Relaxed structures: P21/c Ba2Bi2O5(100) on Pmc21 AlGaN2(110) [wurtzite (10-10)]

2 cells of Ba2Bi2O5(100) on 3 of AlGaN2(110), with [001] along [1-10]; the film is strained by +3.4% and +1.2% in the plane and −1.0% along its normal. The learned potential PET-MAD placed the film on the substrate, for up to three pairs of terminations. DFT then relaxed up to 6 Å on each side of the interface, with the rest of the substrate held and the rest of the film rigid, and the same atoms of each slab alone.

The interface (42 Al, 24 Ba, 24 Bi, 42 Ga, 84 N and 60 O atoms), relaxed in r2SCAN+rVV10:
276
Lattice="0 6.2776 0 -15.2632 0 0 0 0 53.76" pbc="T T F"
N -14.599 0.733 7.06
N -9.511 0.733 7.06
N -4.424 0.733 7.06
N -14.666 3.94 7.058
N -9.578 3.94 7.058
N -4.49 3.94 7.058
Al -12.853 0.768 7.282
Al -7.765 0.768 7.282
Al -2.677 0.768 7.282
Ga -12.872 3.917 7.282
Ga -7.784 3.917 7.282
Ga -2.696 3.917 7.282
Ga -15.234 2.321 7.834
Ga -10.147 2.321 7.834
Ga -5.059 2.321 7.834
Al -15.242 5.492 7.841
Al -10.155 5.492 7.841
Al -5.067 5.492 7.841
N -12.101 2.312 7.934
N -7.013 2.312 7.934
N -1.926 2.312 7.934
N -12.045 5.51 7.873
N -6.957 5.51 7.873
N -1.869 5.51 7.873
N -14.685 5.511 9.714
N -9.598 5.511 9.714
N -4.51 5.511 9.714
N -14.608 2.307 9.755
Al -12.729 2.336 9.775
N -9.52 2.307 9.755
Al -7.641 2.336 9.775
N -4.433 2.307 9.755
Al -2.553 2.336 9.775
Ga -12.74 5.49 9.775
Ga -7.652 5.49 9.775
Ga -2.564 5.49 9.775
Al -15.25 0.778 10.626
N -12.06 0.804 10.616
Al -10.162 0.778 10.626
N -6.972 0.804 10.616
Al -5.074 0.778 10.626
N -1.885 0.804 10.616
Ga -15.247 3.901 10.628
Ga -10.159 3.901 10.628
Ga -5.071 3.901 10.628
N -12.126 3.882 10.652
N -7.039 3.882 10.652
N -1.951 3.882 10.652
N -14.683 0.807 12.431
Ga -12.722 0.782 12.445
N -9.595 0.807 12.431
Ga -7.634 0.782 12.445
N -4.507 0.807 12.431
Ga -2.546 0.782 12.445
N -14.608 3.876 12.471
Al -12.72 3.909 12.453
N -9.52 3.876 12.471
Al -7.632 3.909 12.453
N -4.433 3.876 12.471
Al -2.544 3.909 12.453
N -12.064 2.38 13.336
N -6.976 2.38 13.336
N -1.889 2.38 13.336
Al -10.176 2.348 13.354
Al -5.088 2.348 13.354
Al 0 2.348 13.354
N -12.139 5.449 13.376
N -7.051 5.449 13.376
N -1.963 5.449 13.376
Ga -10.178 5.475 13.361
Ga -5.09 5.475 13.361
Ga -0.002 5.475 13.361
N -14.683 2.379 15.151
Ga -12.722 2.354 15.165
N -9.595 2.379 15.151
Ga -7.634 2.354 15.165
N -4.507 2.379 15.151
Ga -2.546 2.354 15.165
N -14.608 5.448 15.191
N -9.52 5.448 15.191
N -4.433 5.448 15.191
Al -12.72 5.481 15.172
Al -7.632 5.481 15.172
Al -2.544 5.481 15.172
N -12.139 0.744 16.096
N -7.051 0.744 16.096
N -1.963 0.744 16.096
Ga -10.178 0.769 16.081
Ga -5.09 0.769 16.081
Ga -0.002 0.769 16.081
Al -10.176 3.92 16.074
Al -5.088 3.92 16.074
Al 0 3.92 16.074
N -12.064 3.952 16.056
N -6.976 3.952 16.056
N -1.889 3.952 16.056
N -14.608 0.743 17.911
N -9.52 0.743 17.911
N -4.433 0.743 17.911
Al -12.72 0.775 17.892
Al -7.632 0.775 17.892
Al -2.544 0.775 17.892
Ga -12.722 3.926 17.885
Ga -7.634 3.926 17.885
Ga -2.546 3.926 17.885
N -14.683 3.951 17.871
N -9.595 3.951 17.871
N -4.507 3.951 17.871
N -12.139 2.316 18.816
Ga -10.178 2.341 18.801
N -7.051 2.316 18.816
Ga -5.09 2.341 18.801
N -1.963 2.316 18.816
Ga -0.002 2.341 18.801
N -12.064 5.524 18.775
Al -10.176 5.492 18.794
N -6.976 5.524 18.775
Al -5.088 5.492 18.794
N -1.889 5.524 18.775
Al 0 5.492 18.794
N -14.593 2.334 20.616
N -9.535 2.322 20.641
Al -7.644 2.344 20.617
N -4.425 2.317 20.62
Al -12.693 2.35 20.627
Al -2.538 2.354 20.604
N -14.681 5.53 20.602
Ga -12.708 5.505 20.624
N -9.586 5.52 20.587
Ga -7.629 5.5 20.619
N -4.503 5.504 20.598
Ga -2.539 5.486 20.607
Al -15.236 0.823 21.488
N -12.073 0.82 21.512
Al -10.186 0.769 21.507
N -6.991 0.823 21.498
Al -5.116 0.795 21.459
N -1.864 0.824 21.453
N -12.14 3.897 21.542
Ga -10.189 3.938 21.517
N -7.051 3.883 21.532
Ga -5.105 3.881 21.511
Ga -0.004 3.903 21.49
N -1.966 3.877 21.555
N -4.479 0.814 23.235
Ga -2.544 0.789 23.249
N -9.584 0.796 23.315
N -14.671 0.879 23.33
N -14.618 3.899 23.342
Ga -12.69 0.789 23.434
Ga -7.625 0.841 23.401
N -4.419 3.832 23.399
Al -12.699 3.935 23.396
N -9.508 3.917 23.38
Al -7.615 3.886 23.368
Al -2.545 3.915 23.396
Al -10.312 2.367 23.94
Ga -5.167 5.479 23.901
Ga -0.149 5.526 23.889
N -12.07 2.406 24.226
N -1.876 2.364 24.224
N -6.981 5.473 24.173
N -1.974 5.49 24.19
Al -5.135 2.277 24.281
Al -15.248 2.403 24.288
N -6.965 2.407 24.261
N -12.171 5.46 24.262
Ga -10.283 5.486 24.291
O -4.434 1.911 25.867
O -9.591 5.566 26.016
O -14.986 2.62 26.062
Bi -2.385 1.464 26.215
Bi -14.467 4.713 26.478
Bi -7.348 4.69 26.578
Bi -9.13 1.468 26.671
O -7.801 0.24 27.792
O -5.568 4.676 27.835
O -13.118 4.181 27.913
O -10.704 1.282 28.003
O -2.641 2.49 28.024
O -8.311 3.127 28.028
O -0.387 5.567 27.956
Ba -13.208 1.611 28.083
Ba -5.605 1.94 28.249
Ba -10.639 4.798 28.279
Ba -3.032 4.907 28.314
Ba -9.428 1.749 30.239
Ba -14.399 4.808 30.219
Ba -6.81 4.943 30.15
Ba -1.82 1.707 30.29
O -14.476 1.504 30.486
O -11.892 0.072 30.606
O -4.15 0.164 30.569
O -6.87 1.422 30.582
O -12.017 3.228 30.61
O -4.479 3.296 30.623
O -1.735 4.529 30.589
O -9.363 4.669 30.604
Bi -12.939 1.329 31.902
Bi -5.308 1.329 31.902
Bi -10.963 4.484 31.897
Bi -3.331 4.484 31.897
O -10.049 2.618 32.801
O -2.418 2.618 32.801
O -13.858 5.756 32.808
O -6.226 5.756 32.808
Bi -9.134 0.739 33.704
Bi -1.503 0.739 33.704
Bi -14.793 3.895 33.702
Bi -7.161 3.895 33.702
O -10.725 0.638 35.025
O -3.093 0.638 35.025
O -8.007 1.916 35.02
O -0.375 1.916 35.02
O -13.213 3.764 35.028
O -5.582 3.764 35.028
O -8.298 5.072 35.018
O -0.667 5.072 35.018
Ba -13.279 0.365 35.429
Ba -5.648 0.365 35.429
Ba -10.652 3.498 35.426
Ba -3.02 3.498 35.426
Ba -9.452 0.332 37.32
Ba -1.82 0.332 37.32
Ba -14.451 3.47 37.322
Ba -6.819 3.47 37.322
O -14.524 0.052 37.719
O -6.892 0.052 37.719
O -12.093 1.909 37.724
O -4.461 1.909 37.724
O -9.374 3.189 37.716
O -1.742 3.189 37.716
O -11.805 5.036 37.723
O -4.174 5.036 37.723
Bi -10.963 3.087 39.04
Bi -3.331 3.087 39.04
Bi -12.939 6.21 39.045
Bi -5.308 6.21 39.045
O -10.049 1.22 39.944
O -2.418 1.22 39.944
O -13.858 4.359 39.95
O -6.226 4.359 39.95
Bi -14.793 2.498 40.844
Bi -7.161 2.498 40.844
Bi -9.134 5.619 40.847
Bi -1.503 5.619 40.847
O -8.377 3.659 42.105
O -0.745 3.659 42.105
O -7.983 0.487 42.164
O -0.351 0.487 42.164
O -13.257 2.461 42.23
O -5.625 2.461 42.23
O -10.726 5.522 42.168
O -3.094 5.522 42.168
Ba -10.692 2.064 42.569
Ba -3.06 2.064 42.569
Ba -13.276 5.231 42.611
Ba -5.645 5.231 42.611
Ba -9.429 5.239 44.397
Ba -1.797 5.239 44.397
Ba -14.614 1.958 44.52
Ba -6.983 1.958 44.52
O -12.203 0.549 44.764
O -4.571 0.549 44.764
O -9.509 1.604 44.879
O -1.877 1.604 44.879
O -14.53 4.756 44.88
O -6.898 4.756 44.88
O -11.512 3.738 45.066
O -3.881 3.738 45.066
Bi -11.264 1.81 46.123
Bi -3.632 1.81 46.123
Bi -13.033 4.694 46.293
Bi -5.401 4.694 46.293
O -13.394 2.692 46.688
O -5.762 2.692 46.688

The strained slab of P21/c Ba2Bi2O5(100) alone (24 Ba, 24 Bi and 60 O atoms), relaxed in r2SCAN+rVV10:
108
Lattice="0 6.2776 0 -15.2632 0 0 0 0 34.56" pbc="T T F"
O -9.562 4.321 6.975
O -1.931 4.321 6.975
Bi -9.216 2.308 7.381
Bi -1.584 2.309 7.381
Bi -15.084 5.191 7.537
Bi -7.452 5.19 7.536
O -7.695 3.267 8.601
O -0.063 3.268 8.601
O -10.714 2.25 8.789
O -3.083 2.251 8.789
O -13.326 5.412 8.789
O -5.695 5.411 8.789
O -8.393 0.189 8.883
O -0.762 0.189 8.884
Ba -10.801 5.032 9.147
Ba -3.169 5.032 9.147
Ba -13.239 1.766 9.267
Ba -5.607 1.765 9.267
Ba -9.466 1.761 11.065
Ba -1.835 1.76 11.064
Ba -14.509 4.927 11.079
Ba -6.877 4.927 11.079
O -9.446 4.533 11.425
O -1.814 4.533 11.425
O -11.805 0.213 11.487
O -4.174 0.213 11.487
O -14.543 1.443 11.485
O -6.912 1.443 11.485
O -12.193 3.336 11.541
O -4.561 3.336 11.541
Bi -12.96 1.347 12.807
Bi -5.328 1.347 12.807
Bi -10.983 4.502 12.802
Bi -3.352 4.502 12.802
O -10.07 2.636 13.707
O -2.438 2.636 13.707
O -13.879 5.774 13.713
O -6.247 5.774 13.713
Bi -9.155 0.757 14.609
Bi -1.523 0.757 14.609
Bi -14.813 3.913 14.607
Bi -7.182 3.913 14.607
O -10.745 0.656 15.93
O -3.114 0.656 15.93
O -8.028 1.934 15.925
O -0.396 1.934 15.925
O -13.234 3.782 15.933
O -5.602 3.782 15.933
O -8.319 5.09 15.923
O -0.687 5.09 15.923
Ba -13.3 0.383 16.334
Ba -5.668 0.383 16.334
Ba -10.672 3.516 16.331
Ba -3.041 3.516 16.331
Ba -9.472 0.35 18.225
Ba -1.841 0.35 18.225
Ba -14.472 3.489 18.227
Ba -6.84 3.489 18.227
O -14.544 0.07 18.624
O -6.913 0.07 18.624
O -12.113 1.927 18.629
O -4.482 1.927 18.629
O -9.395 3.207 18.621
O -1.763 3.207 18.621
O -11.826 5.054 18.628
O -4.194 5.054 18.628
Bi -10.983 3.105 19.945
Bi -3.352 3.105 19.945
Bi -12.96 6.228 19.95
Bi -5.328 6.228 19.95
O -10.07 1.239 20.849
O -2.438 1.239 20.849
O -13.879 4.377 20.855
O -6.247 4.377 20.855
Bi -14.813 2.516 21.75
Bi -7.182 2.516 21.75
Bi -9.155 5.637 21.752
Bi -1.523 5.637 21.752
O -8.397 3.678 23.01
O -0.765 3.678 23.01
O -8.003 0.505 23.069
O -0.372 0.505 23.069
O -13.277 2.479 23.135
O -5.646 2.479 23.135
O -10.746 5.54 23.073
O -3.115 5.54 23.073
Ba -10.713 2.082 23.474
Ba -3.081 2.082 23.474
Ba -13.297 5.249 23.516
Ba -5.665 5.249 23.516
Ba -9.45 5.257 25.302
Ba -1.818 5.257 25.302
Ba -14.635 1.976 25.425
Ba -7.003 1.976 25.425
O -12.224 0.567 25.669
O -4.592 0.567 25.669
O -9.529 1.622 25.785
O -1.898 1.622 25.785
O -14.55 4.774 25.785
O -6.919 4.774 25.785
O -11.533 3.756 25.971
O -3.901 3.756 25.971
Bi -11.284 1.828 27.028
Bi -3.653 1.828 27.028
Bi -13.053 4.713 27.198
Bi -5.422 4.713 27.198
O -13.414 2.71 27.594
O -5.782 2.71 27.594
